Relaxed point defects in PZrAs (P4/nmm)

Each is one defect in a periodic cell, named by the atoms that it adds and removes. Nearby atoms may have rearranged, and its site needn't be the most stable one. Unless it was free, the lattice is the bulk crystal's, which may come from another functional.

One interstitial H atom (As4HP4Zr4), relaxed in r2SCAN with the lattice free:
13
Lattice="-3.6965 -3.6965 -0.0105 -3.6783 3.6783 0 11.05 0.015 -8.1006" pbc="T T T"
Zr 3.674 -1.88 -6.196
Zr 3.687 1.812 -5.991
As 5.485 -0.069 -5.069
As 1.836 -0.04 -5.063
H 3.057 -2.497 -4.297
As 0.013 -1.862 -3.087
As 0.037 1.84 -2.991
Zr -1.828 -0.026 -2.07
Zr 1.848 -0.028 -2.083
P -3.69 -3.593 -0.037
P -5.395 -1.888 -0.037
P -1.968 -1.882 -0.037
P -3.684 -0.166 -0.037
